Relaxed point defects in NH5GaC5I3 (P-1)

Each is one defect in a periodic cell, named by the atoms that it adds and removes. Nearby atoms may have rearranged, and its site needn't be the most stable one. Unless it was free, the lattice is the bulk crystal's, which may come from another functional.

Te in place of one I atom (C30Ga6H30I17N6Te, charge -1), relaxed in r2SCAN+rVV10:
90
Lattice="-1.5139 -6.2126 9.2788 8.9577 2.0798 9.3372 -11.0262 8.1922 0.0936" pbc="T T T"
H -5.299 3.293 1.391
C -4.433 3.038 1.993
I -6.829 5.936 1.978
C -4.053 1.724 2.191
N -3.756 4.063 2.549
C -2.938 1.467 2.98
H -2.612 0.445 3.142
C -2.677 3.82 3.316
C -2.243 2.528 3.547
H -2.171 4.684 3.732
I 0.467 -0.796 3.8
H -9.364 4.619 3.83
H -1.361 2.368 4.158
H -3.994 -0.379 5.131
H -7.847 7.852 5.203
I 1.333 2.774 5.52
I -5.808 2.737 5.57
H -6.987 5.545 5.601
C -3.126 -0.531 5.77
C -6.987 7.696 5.844
C -2.685 -1.82 5.996
C -6.527 6.412 6.063
H -2.794 1.546 6.231
H 4.322 1.581 6.239
C -2.458 0.525 6.381
C 4.681 0.566 6.375
N -1.633 -2.071 6.799
N -5.477 6.173 6.869
C -1.369 0.261 7.204
Ga -1.087 -3.938 7.282
Ga 2.218 4.327 7.322
C -5.252 8.507 7.288
C -0.984 -1.052 7.397
I -9.579 4.261 7.443
Ga -4.93 4.298 7.353
I -2.394 4.332 7.467
C -4.845 7.199 7.47
H -8.045 1.024 7.702
H -0.824 1.052 7.708
H 6.3 1.114 7.704
H -0.141 -1.306 8.032
H -3.998 6.948 8.1
I -4.754 0.028 9.067
I 2.381 0.011 9.057
I -1.396 8.241 9.183
I -2.163 -4.271 9.537
I -6.018 4.008 9.617
I 1.135 4.007 9.575
H 0.468 -2.742 10.574
H -3.441 5.273 10.734
H -2.691 2.917 11.027
H -9.897 3.065 10.959
H 4.325 3.002 11.083
C 1.289 -3.024 11.225
I -1.154 -0.262 11.222
I 6 -0.262 11.247
Ga -5.809 -0.284 11.334
C -2.579 5.027 11.346
C 1.662 -4.346 11.398
Ga -2.505 7.921 11.432
Ga 1.453 -0.037 11.498
C -2.159 3.722 11.523
N 1.918 -2.024 11.863
N -1.94 6.059 11.93
C -1.044 3.478 12.316
C -8.297 3.557 12.333
H -0.657 2.471 12.446
H -7.964 2.533 12.465
C 2.937 -2.298 12.692
C -0.871 5.828 12.717
C 3.376 -3.595 12.895
C -0.398 4.548 12.925
H 3.382 -1.437 13.187
I -4.94 1.262 13.15
Te 2.345 1.46 13.229
H 0.482 4.386 13.539
H 4.218 -3.776 13.554
H -2.185 1.66 14.41
H -1.323 -0.643 14.793
H 5.791 -0.6 14.878
I -4.044 4.792 14.899
C -1.338 1.503 15.068
C -0.874 0.218 15.276
H -1.066 3.577 15.576
C -0.71 2.561 15.711
N 0.16 -0.025 16.1
C 0.382 2.307 16.529
C 0.792 0.999 16.702
I 3.234 -1.892 16.754
H 1.64 0.746 17.331

Te in place of one I atom (C30Ga6H30I17N6Te, charge +1), loosely relaxed in r2SCAN+rVV10:
90
Lattice="-1.5139 -6.2126 9.2788 8.9577 2.0798 9.3372 -11.0262 8.1922 0.0936" pbc="T T T"
H -5.208 3.49 1.195
C -4.359 3.211 1.812
I -6.81 6.022 1.896
C -4.015 1.887 2.016
N -3.674 4.217 2.395
C -2.933 1.593 2.837
H -2.634 0.562 3.002
C -2.624 3.937 3.195
C -2.228 2.635 3.431
H -2.117 4.785 3.644
I 0.443 -0.719 3.771
H -9.386 4.694 3.833
H -1.366 2.45 4.065
H -3.937 -0.434 5.074
I -5.731 2.745 5.349
H -7.885 7.773 5.363
I 1.338 2.77 5.569
C -3.081 -0.587 5.721
H -7.074 5.453 5.741
C -2.631 -1.875 5.954
C -7.024 7.599 6
H -2.758 1.495 6.162
C -6.594 6.305 6.211
C -2.423 0.476 6.329
H 4.36 1.481 6.369
C 4.682 0.455 6.519
N -1.582 -2.112 6.761
N -5.537 6.04 7.011
Ga -4.816 4.204 7.143
C -1.334 0.224 7.158
Ga -1.054 -3.98 7.275
Ga 2.235 4.348 7.334
C -0.94 -1.086 7.354
C -5.256 8.369 7.432
I -9.533 4.232 7.452
H -8.047 1.067 7.642
I -2.382 4.232 7.637
C -4.877 7.053 7.615
H -0.791 1.024 7.651
H 6.327 0.963 7.838
H -0.093 -1.338 7.986
H -4.02 6.786 8.226
I 2.408 0.073 9.091
Te -4.657 0.806 9.213
I -1.435 8.23 9.171
I -6.006 3.206 9.447
I -2.116 -4.238 9.543
I 1.124 4.082 9.608
H 0.387 -2.839 10.637
H -3.498 5.312 10.816
H 4.364 3.187 10.868
H -2.743 2.949 11.135
H -9.933 2.992 11.059
I -1.211 -0.198 11.246
C 1.234 -3.09 11.27
I 5.967 -0.274 11.254
Ga 1.329 -0.198 11.368
Ga -5.799 -0.104 11.399
C -2.628 5.07 11.417
Ga -2.524 7.973 11.439
C 1.632 -4.4 11.462
C -2.207 3.767 11.606
N 1.869 -2.065 11.869
N -1.98 6.114 11.97
C -8.306 3.541 12.386
C -1.082 3.539 12.391
H -7.968 2.521 12.548
H -0.713 2.529 12.537
C 2.916 -2.301 12.68
C -0.902 5.895 12.744
C 3.37 -3.588 12.908
C -0.428 4.617 12.974
H 3.38 -1.434 13.14
I 2.237 1.363 13.136
I -5.021 1.234 13.405
H 4.223 -3.742 13.56
H 0.449 4.476 13.595
H -2.243 1.639 14.457
H 5.857 -0.662 14.838
H -1.36 -0.658 14.867
I -4.037 4.729 14.947
C -1.373 1.496 15.088
C -0.897 0.218 15.311
H -1.097 3.58 15.546
C -0.729 2.57 15.689
N 0.17 -0.004 16.1
C 0.384 2.336 16.488
I 3.25 -1.83 16.713
C 0.806 1.034 16.675
H 1.667 0.794 17.291

Te in place of one I atom (C30Ga6H30I17N6Te, atomic moments summing to 0.5 μB), loosely relaxed in r2SCAN+rVV10:
90
Lattice="-1.5139 -6.2126 9.2788 8.9577 2.0798 9.3372 -11.0262 8.1922 0.0936" pbc="T T T"
H -5.262 3.303 1.443
C -4.392 3.053 2.044
I -6.803 5.93 1.968
C -3.989 1.745 2.229
N -3.732 4.084 2.607
C -2.871 1.496 3.018
H -2.517 0.48 3.163
C -2.66 3.849 3.383
C -2.203 2.563 3.606
I 0.431 -0.747 3.81
H -9.369 4.668 3.778
H -2.174 4.718 3.816
H -1.323 2.412 4.222
H -3.976 -0.271 5.137
H -7.909 7.718 5.199
I -5.799 2.696 5.581
I 1.355 2.832 5.578
H -7.021 5.432 5.645
C -3.109 -0.452 5.764
C -7.035 7.59 5.828
C -2.68 -1.75 5.966
C -6.558 6.316 6.072
H 4.26 1.488 6.169
C 4.634 0.48 6.322
H -2.761 1.617 6.252
C -2.432 0.591 6.384
N -1.628 -2.019 6.762
N -5.488 6.109 6.861
Ga -1.152 -3.904 7.25
C -1.334 0.307 7.187
C -5.279 8.456 7.218
C -0.963 -1.012 7.359
Ga -4.936 4.251 7.385
Ga 2.351 4.363 7.374
C -4.854 7.157 7.423
I -2.394 4.319 7.522
H 6.271 1.085 7.603
I -9.657 4.244 7.61
H -7.961 1.075 7.679
H -0.774 1.09 7.689
H -0.115 -1.291 7.977
H -3.989 6.931 8.039
I -4.688 -0.018 9.101
I 2.463 0.033 9.094
I -1.409 8.367 9.16
I -2.387 -4.19 9.454
I -6.06 3.954 9.618
I 1.23 4.037 9.63
H 0.293 -2.929 10.749
H -3.474 5.364 10.693
H -2.776 2.998 11.004
H 4.413 3.021 11.093
I -1.184 -0.259 11.21
I 5.99 -0.207 11.198
H -10.014 2.902 11.163
C 1.182 -3.174 11.323
Ga 1.34 -0.268 11.342
C -2.616 5.107 11.306
Ga -5.792 -0.262 11.373
Ga -2.515 8.002 11.415
C 1.584 -4.483 11.516
C -2.224 3.794 11.493
N 1.867 -2.141 11.847
N -1.958 6.129 11.885
C -1.123 3.534 12.299
H -0.783 2.514 12.447
C -8.305 3.466 12.367
H -7.954 2.45 12.518
C 2.969 -2.37 12.584
C -0.896 5.883 12.673
C 3.42 -3.655 12.817
C -0.45 4.593 12.896
H 3.483 -1.496 12.971
I -4.904 1.293 13.16
I 2.226 1.259 13.157
H -6.704 4.388 13.495
H 0.421 4.432 13.522
H -2.217 1.673 14.548
H 5.788 -0.519 14.838
I -4.048 4.856 14.838
H -1.366 -0.632 14.975
C -1.337 1.525 15.166
C -0.881 0.241 15.399
H -1.018 3.61 15.592
C -0.666 2.595 15.744
N 0.195 0.009 16.17
C 0.446 2.35 16.54
Te 3.379 -1.95 16.565
C 0.853 1.042 16.727
H 1.727 0.797 17.324

Co in place of one Ga atom (C30CoGa5H30I18N6, atomic moments summing to 3.5 μB), relaxed in r2SCAN+rVV10:
90
Lattice="-1.5139 -6.2126 9.2788 8.9577 2.0798 9.3372 -11.0262 8.1922 0.0936" pbc="T T T"
H -5.22 3.278 1.366
I -6.805 5.884 1.938
C -4.368 3.028 1.99
C -3.967 1.719 2.181
N -3.725 4.056 2.577
C -2.867 1.47 2.993
H -2.515 0.453 3.14
C -2.668 3.82 3.375
C -2.212 2.535 3.599
I 0.45 -0.773 3.813
H -9.374 4.631 3.781
H -2.198 4.688 3.826
H -1.346 2.382 4.234
H -4.018 -0.348 5.104
H -7.879 7.892 5.275
I -5.826 2.791 5.526
I 1.366 2.821 5.522
H -7.029 5.577 5.642
C -3.158 -0.499 5.748
C -7.005 7.727 5.897
C -2.699 -1.784 5.974
C -6.551 6.438 6.098
H -2.867 1.582 6.216
H 4.338 1.609 6.284
C -2.515 0.566 6.365
C 4.687 0.59 6.415
N -1.653 -2.018 6.786
N -5.485 6.189 6.881
C -1.427 0.318 7.194
Ga -1.092 -3.882 7.279
Ga 2.255 4.366 7.327
C -5.23 8.52 7.303
C -1.025 -0.989 7.388
Ga -4.952 4.312 7.358
I -2.42 4.326 7.494
I -9.585 4.357 7.465
C -4.831 7.207 7.471
H -7.952 1.079 7.679
H -0.901 1.122 7.7
H 6.345 1.121 7.706
H -0.187 -1.24 8.03
H -3.971 6.946 8.08
I -4.673 0.043 9.127
I 2.379 0.112 9.157
I -1.41 8.311 9.181
I -2.164 -4.189 9.542
I -6.07 3.994 9.598
I 1.166 3.989 9.576
H 0.451 -2.957 10.578
H -3.516 5.339 10.734
H -9.893 2.873 11.017
H -2.813 2.972 11.021
H 4.452 2.997 11.025
C 1.291 -3.206 11.218
I 5.977 -0.225 11.231
I -1.137 -0.315 11.341
C -2.648 5.08 11.333
C 1.673 -4.52 11.422
Ga -5.79 -0.288 11.365
Co 1.358 -0.313 11.355
Ga -2.517 7.975 11.424
C -2.254 3.766 11.506
N 1.929 -2.173 11.801
N -1.982 6.1 11.906
C -8.271 3.417 12.348
C -1.136 3.503 12.288
H -0.787 2.483 12.421
H -7.936 2.397 12.511
C 2.972 -2.423 12.616
C -0.906 5.85 12.677
C 3.412 -3.711 12.86
C -0.457 4.559 12.884
H 3.446 -1.559 13.07
I 2.189 1.286 13.11
I -4.929 1.25 13.192
H 4.266 -3.868 13.511
H 0.424 4.394 13.496
H -2.213 1.713 14.532
H 5.799 -0.572 14.849
H -1.371 -0.599 14.93
I -4.033 4.825 14.914
C -1.336 1.555 15.151
C -0.885 0.267 15.368
H -1.007 3.636 15.598
C -0.661 2.617 15.742
N 0.189 0.025 16.142
C 0.452 2.361 16.534
I 3.267 -1.833 16.731
C 0.85 1.05 16.714
H 1.717 0.794 17.316

Co in place of one Ga atom (C30CoGa5H30I18N6, charge -2, atomic moments summing to 3.3 μB), loosely relaxed in r2SCAN+rVV10:
90
Lattice="-1.5139 -6.2126 9.2788 8.9577 2.0798 9.3372 -11.0262 8.1922 0.0936" pbc="T T T"
H -5.305 3.282 1.409
C -4.431 3.034 2.002
I -6.827 5.909 1.959
C -4.032 1.729 2.185
N -3.765 4.076 2.564
C -2.906 1.471 2.967
H -2.562 0.453 3.117
C -2.676 3.827 3.331
C -2.229 2.542 3.55
H -2.171 4.691 3.748
I 0.42 -0.743 3.803
H -9.404 4.68 3.876
H -1.344 2.389 4.158
H -3.962 -0.354 5.154
H -7.889 7.835 5.218
I 1.325 2.766 5.532
I -5.794 2.753 5.6
H -7.02 5.54 5.623
C -3.101 -0.515 5.796
C -7.018 7.69 5.847
C -2.65 -1.801 5.996
C -6.554 6.412 6.07
H 4.283 1.583 6.22
H -2.803 1.561 6.303
C -2.456 0.543 6.439
C 4.65 0.573 6.36
N -1.597 -2.063 6.81
N -5.487 6.181 6.866
Ga -1.083 -3.908 7.299
C -1.367 0.269 7.266
Ga 2.215 4.345 7.307
C -5.269 8.523 7.262
C -0.966 -1.038 7.437
Ga -4.945 4.331 7.36
I -9.584 4.248 7.528
I -2.405 4.365 7.501
C -4.852 7.223 7.451
H -8.077 1.034 7.703
H 6.286 1.136 7.666
H -0.833 1.052 7.793
H -0.125 -1.291 8.076
H -3.996 6.982 8.071
I -4.755 0.07 9.065
I 2.422 0.095 9.107
I -1.395 8.29 9.187
I -2.213 -4.283 9.542
I -6.044 4.022 9.628
I 1.103 4.042 9.576
H 0.409 -2.864 10.679
H -3.474 5.29 10.77
H -9.925 2.953 11.039
H -2.654 2.96 11.016
H 4.358 3.009 11.059
I 5.986 -0.224 11.173
C 1.265 -3.134 11.29
Ga -5.808 -0.294 11.339
I -1.196 -0.23 11.342
Co 1.369 -0.229 11.408
C -2.597 5.062 11.367
Ga -2.528 7.939 11.445
C 1.651 -4.452 11.452
C -2.139 3.773 11.517
N 1.909 -2.11 11.881
N -1.98 6.117 11.965
C -8.276 3.461 12.347
C -1.003 3.536 12.295
H -0.602 2.534 12.398
H -7.934 2.439 12.477
C 2.965 -2.387 12.666
C -0.892 5.888 12.747
C 3.414 -3.68 12.872
C -0.388 4.621 12.927
H 3.446 -1.532 13.13
I -4.962 1.274 13.152
I 2.311 1.371 13.174
H 4.28 -3.853 13.502
H 0.494 4.484 13.542
H -2.181 1.659 14.367
H -1.3 -0.631 14.734
H 5.842 -0.575 14.853
I -4.031 4.811 14.901
C -1.34 1.508 15.035
C -0.866 0.227 15.235
H -1.097 3.582 15.565
C -0.73 2.57 15.695
N 0.173 -0.018 16.061
C 0.362 2.316 16.52
I 3.221 -1.86 16.721
C 0.786 1.015 16.683
H 1.636 0.768 17.311

Co in place of one Ga atom (C30CoGa5H30I18N6, charge -1, atomic moments summing to 2.7 μB), loosely relaxed in r2SCAN+rVV10:
90
Lattice="-1.5139 -6.2126 9.2788 8.9577 2.0798 9.3372 -11.0262 8.1922 0.0936" pbc="T T T"
H -5.287 3.281 1.395
C -4.418 3.026 1.994
I -6.821 5.902 1.99
C -4.039 1.713 2.194
N -3.739 4.053 2.543
C -2.922 1.457 2.981
H -2.592 0.436 3.144
C -2.657 3.811 3.307
C -2.225 2.519 3.543
H -2.143 4.677 3.709
I 0.439 -0.785 3.815
H -9.37 4.639 3.793
H -1.339 2.362 4.149
H -3.978 -0.34 5.163
H -7.883 7.87 5.247
I 1.323 2.776 5.537
I -5.809 2.77 5.568
H -7.025 5.563 5.644
C -3.114 -0.5 5.802
C -7.01 7.715 5.871
C -2.673 -1.79 6.026
C -6.552 6.431 6.089
H 4.311 1.601 6.247
H -2.785 1.576 6.269
C -2.45 0.554 6.42
C 4.671 0.587 6.384
N -1.626 -2.042 6.836
N -5.487 6.197 6.878
Ga -1.072 -3.916 7.303
C -1.368 0.289 7.251
Ga 2.211 4.339 7.325
C -5.247 8.532 7.277
C -0.984 -1.025 7.443
Ga -4.954 4.337 7.376
I -9.578 4.285 7.474
I -2.414 4.35 7.479
C -4.841 7.224 7.46
H -8.036 1.042 7.692
H 6.317 1.141 7.679
H -0.827 1.077 7.763
H -0.145 -1.278 8.086
H -3.983 6.974 8.076
I -4.769 0.043 9.068
I 2.402 0.109 9.102
I -1.392 8.255 9.191
I -2.175 -4.269 9.545
I -6.045 4.015 9.615
I 1.112 4.088 9.575
H 0.416 -2.861 10.667
H -3.494 5.295 10.757
H -2.733 2.936 11.03
H -9.911 2.958 11.035
H 4.344 2.993 11.077
I 5.976 -0.234 11.196
C 1.268 -3.128 11.284
Ga -5.796 -0.283 11.34
I -1.213 -0.234 11.341
C 1.659 -4.444 11.45
Co 1.367 -0.234 11.396
C -2.618 5.049 11.351
Ga -2.524 7.949 11.43
C -2.195 3.744 11.515
N 1.907 -2.104 11.879
N -1.97 6.082 11.924
C -1.065 3.501 12.287
H -0.689 2.488 12.4
C -8.273 3.472 12.354
H -7.928 2.452 12.486
C 2.959 -2.374 12.672
C -0.887 5.849 12.688
C 3.41 -3.665 12.881
C -0.408 4.568 12.887
H 3.433 -1.516 13.14
I -4.945 1.249 13.17
I 2.29 1.398 13.166
H 4.273 -3.834 13.517
H 0.482 4.415 13.489
H -2.163 1.678 14.38
H -1.307 -0.623 14.771
H 5.809 -0.57 14.903
I -4.035 4.828 14.901
C -1.32 1.523 15.044
C -0.86 0.237 15.258
H -1.043 3.597 15.547
C -0.69 2.581 15.686
N 0.174 -0.007 16.082
C 0.395 2.325 16.517
I 3.235 -1.862 16.747
C 0.8 1.017 16.693
H 1.642 0.763 17.329

V in place of one I atom (C30Ga6H30I17N6V, atomic moments summing to 3.1 μB), relaxed in r2SCAN+rVV10:
90
Lattice="-1.5139 -6.2126 9.2788 8.9577 2.0798 9.3372 -11.0262 8.1922 0.0936" pbc="T T T"
H -5.274 3.297 1.406
I -6.791 5.956 1.615
C -4.403 3.079 2.015
C -3.973 1.784 2.238
N -3.762 4.135 2.548
C -2.844 1.58 3.021
H -2.463 0.577 3.183
C -2.686 3.942 3.332
C -2.197 2.674 3.583
I 0.475 -0.606 3.738
H -9.42 4.797 3.684
H -2.22 4.832 3.741
H -1.31 2.558 4.197
H -3.901 -0.35 5.093
H 3.078 -0.33 5.283
I -5.788 2.842 5.454
C -3.044 -0.514 5.738
I 1.433 2.648 5.686
H -7.073 5.549 5.697
C -2.595 -1.803 5.959
C -7.061 7.694 5.977
H -2.737 1.562 6.219
H -0.072 5.291 6.237
C -6.591 6.408 6.153
C -2.393 0.543 6.362
H 4.274 1.569 6.385
C 4.636 0.553 6.496
H -7.566 0.891 6.596
N -1.549 -2.05 6.767
N -5.509 6.157 6.913
C -1.306 0.281 7.19
Ga -1.041 -3.926 7.29
C -0.91 -1.03 7.373
I -9.542 4.169 7.383
Ga -4.988 4.284 7.389
C -5.26 8.483 7.352
Ga 2.314 4.171 7.52
C -4.849 7.173 7.5
I -2.464 4.267 7.575
H -0.775 1.075 7.702
H 6.318 1.084 7.752
H -0.069 -1.287 8.012
H -3.977 6.911 8.091
I -4.522 0.057 9.095
I -1.44 8.417 9.108
I 2.403 0.161 9.388
I -2.044 -4.072 9.6
I -6.111 3.927 9.609
I 1.058 4.037 9.7
H 0.721 -2.55 10.623
H -3.658 5.553 10.739
H -9.954 3.185 10.914
H -3.003 3.17 11.037
H 4.451 3.037 11.117
I 5.937 -0.013 11.171
C 1.47 -2.958 11.292
Ga -5.801 -0.223 11.253
C -2.783 5.277 11.319
C 1.675 -4.322 11.407
Ga -2.556 8.17 11.367
C -2.416 3.958 11.496
I -1.102 -0.257 11.81
Ga 1.848 0.004 11.931
N -2.076 6.286 11.864
N 2.184 -2.07 12.005
C -1.285 3.683 12.249
H -8.156 2.351 12.449
H -0.962 2.652 12.374
C -8.355 3.415 12.356
C -0.987 6.022 12.607
C 3.141 -2.51 12.838
C -0.563 4.725 12.818
C 3.424 -3.856 12.979
I -5.056 1.315 13.14
H 3.683 -1.752 13.398
H 0.33 4.549 13.409
H -6.803 4.023 13.733
V 0.312 0.869 13.858
H 5.896 -0.587 14.836
H -2.491 1.313 14.924
I -4.101 4.802 14.963
H -1.005 3.353 15.2
C -1.472 1.23 15.289
C -0.63 2.355 15.396
C -0.969 -0.035 15.613
C 0.695 2.147 15.834
N 0.285 -0.223 16.131
C 1.128 0.859 16.159
H 2.135 0.677 16.519
I 3.322 -2 16.966

V in place of one I atom (C30Ga6H30I17N6V, charge -1, atomic moments summing to 1 μB), relaxed in r2SCAN+rVV10:
90
Lattice="-1.5139 -6.2126 9.2788 8.9577 2.0798 9.3372 -11.0262 8.1922 0.0936" pbc="T T T"
H -5.404 3.299 1.186
I -6.797 6.024 1.494
C -4.566 3.008 1.811
C -4.225 1.68 1.999
N -3.873 4.004 2.396
C -3.125 1.376 2.793
H -2.807 0.345 2.917
C -2.826 3.715 3.189
C -2.42 2.409 3.399
H -8.94 4.405 3.603
H -2.311 4.557 3.639
I 0.594 -1.083 3.891
H -1.546 2.22 4.014
H -3.654 -0.068 5.22
H 2.988 -0.251 5.485
I 1.204 2.682 5.463
I -5.661 2.995 5.499
C -2.83 -0.306 5.884
H -7.169 5.633 5.935
H -0.408 5.67 5.895
C -2.488 -1.628 6.1
C -7.133 7.784 6.154
C -6.665 6.5 6.349
H -7.776 1.19 6.444
H -2.377 1.737 6.398
C -2.122 0.692 6.54
H 4.228 1.672 6.493
C 4.588 0.657 6.62
N -1.494 -1.963 6.94
Ga 2.083 4.525 6.974
N -5.554 6.263 7.072
Ga -1.07 -3.884 7.364
C -1.095 0.338 7.41
C -5.284 8.6 7.445
Ga -4.982 4.389 7.511
C -0.809 -1.001 7.59
I -9.583 4.185 7.621
C -4.87 7.291 7.609
H 6.317 1.209 7.806
I -2.479 4.405 7.751
H -0.523 1.083 7.953
H -3.976 7.043 8.172
H -0.016 -1.327 8.256
I -4.504 0.044 9.074
I 1.007 4.378 9.266
I -1.414 8.219 9.282
I -2.214 -4.184 9.595
I 2.447 0.349 9.661
I -6.169 3.875 9.661
H 0.449 -2.511 10.805
H 4.154 2.986 10.839
H 0.929 -4.95 10.886
H -3.297 4.785 11.078
Ga -5.831 -0.296 11.188
C 1.262 -2.902 11.407
I 6.15 -0.61 11.397
H -2.434 2.517 11.405
C 1.535 -4.258 11.461
C -2.349 4.624 11.583
Ga -2.331 7.549 11.555
I -1.305 -0.328 11.796
C -1.862 3.358 11.784
N -1.698 5.748 12.011
N 1.972 -2 12.11
Ga 1.526 0.073 12.136
H 0.052 2.305 12.135
C -8.436 3.494 12.344
H -8.194 2.437 12.397
C -0.656 3.148 12.513
C -0.498 5.578 12.638
C 3.345 -3.763 12.947
C 3.002 -2.425 12.859
C 0.042 4.344 12.86
I -5.146 1.132 13.177
H 1.018 4.291 13.33
H 3.554 -1.664 13.401
H -6.831 4.132 13.646
V -0.066 1.352 13.721
H 5.961 -0.369 14.941
H -2.814 1.781 14.946
I -4.114 4.962 14.94
C -1.764 1.618 15.147
H -1.211 3.725 15.229
C -1.28 0.325 15.29
C -0.85 2.71 15.315
N 0.064 0.046 15.466
C 0.986 1.143 15.534
C 0.481 2.454 15.642
H 2.006 0.883 15.775
I 3.109 -1.701 16.547

V in place of one I atom (C30Ga6H30I17N6V, charge +1, atomic moments summing to 1 μB), relaxed in r2SCAN+rVV10:
90
Lattice="-1.5139 -6.2126 9.2788 8.9577 2.0798 9.3372 -11.0262 8.1922 0.0936" pbc="T T T"
H -5.151 3.354 1.22
I -6.727 6.038 1.479
C -4.35 3.101 1.909
C -3.933 1.795 2.098
N -3.78 4.126 2.571
C -2.878 1.548 2.97
H -2.501 0.538 3.101
C -2.789 3.886 3.448
H -9.071 4.814 3.53
C -2.304 2.609 3.66
I 0.559 -0.714 3.889
H -2.398 4.748 3.98
H -1.481 2.459 4.35
H -3.739 -0.245 5.191
H 3.052 -0.239 5.545
I 1.381 2.714 5.551
I -5.744 2.851 5.605
C -2.888 -0.451 5.832
H -7.131 5.624 5.917
C -2.467 -1.757 6.009
C -7.081 7.767 6.224
H -2.546 1.598 6.396
C -6.625 6.47 6.372
C -2.218 0.567 6.494
H 4.3 1.636 6.64
C 4.643 0.611 6.741
H -0.244 5.392 6.723
N -1.434 -2.058 6.814
Ga 2.387 4.431 7.112
N -5.528 6.196 7.103
Ga -1.022 -3.97 7.309
C -1.131 0.253 7.306
C -0.766 -1.073 7.446
I -9.546 3.961 7.465
Ga -5.033 4.307 7.567
C -5.24 8.515 7.57
C -4.844 7.195 7.69
H -0.577 1.023 7.834
I -2.507 4.246 7.793
H 6.367 1.099 7.963
H 0.071 -1.378 8.068
H -3.964 6.914 8.261
I -4.37 0.148 9.243
I 1.222 4.39 9.33
I -1.435 8.45 9.278
I -2.134 -4.076 9.583
I -6.162 3.945 9.775
I 2.45 0.537 10.07
H 0.444 -2.725 10.842
H 4.547 3.074 10.88
H -10.068 3.038 10.999
H -2.569 3.003 11.138
H -3.519 5.3 11.118
Ga -5.79 -0.207 11.317
C 1.263 -3.108 11.443
I 6.021 -0.25 11.425
C 1.551 -4.458 11.49
I -1.416 -0.273 11.5
C -1.988 3.83 11.534
C -2.527 5.105 11.516
Ga -2.477 8.028 11.554
H -0.207 2.695 11.966
C -0.698 3.666 12.019
N -1.839 6.168 11.975
N 1.973 -2.208 12.152
Ga 1.418 -0.274 12.243
C -8.426 3.304 12.388
H -8.187 2.248 12.451
C -0.008 4.759 12.534
C -0.611 6.001 12.502
C 3.014 -2.617 12.899
H 1.001 4.677 12.921
C 3.353 -3.952 12.992
I -5.093 1.268 13.27
H 3.567 -1.85 13.432
V -0.529 0.593 13.727
H -6.828 3.943 13.696
H -1.608 3.255 14.587
H 6.009 -0.512 14.848
H 0.927 3.137 14.769
C -1.116 2.34 14.892
C 0.312 2.276 15.009
I -4.166 4.845 14.953
C 0.93 1.106 15.403
C -1.859 1.269 15.437
H 2.005 1.004 15.506
H -2.944 1.293 15.46
N 0.18 -0.054 15.595
C -1.221 0.071 15.707
I 3.369 -1.554 16.557
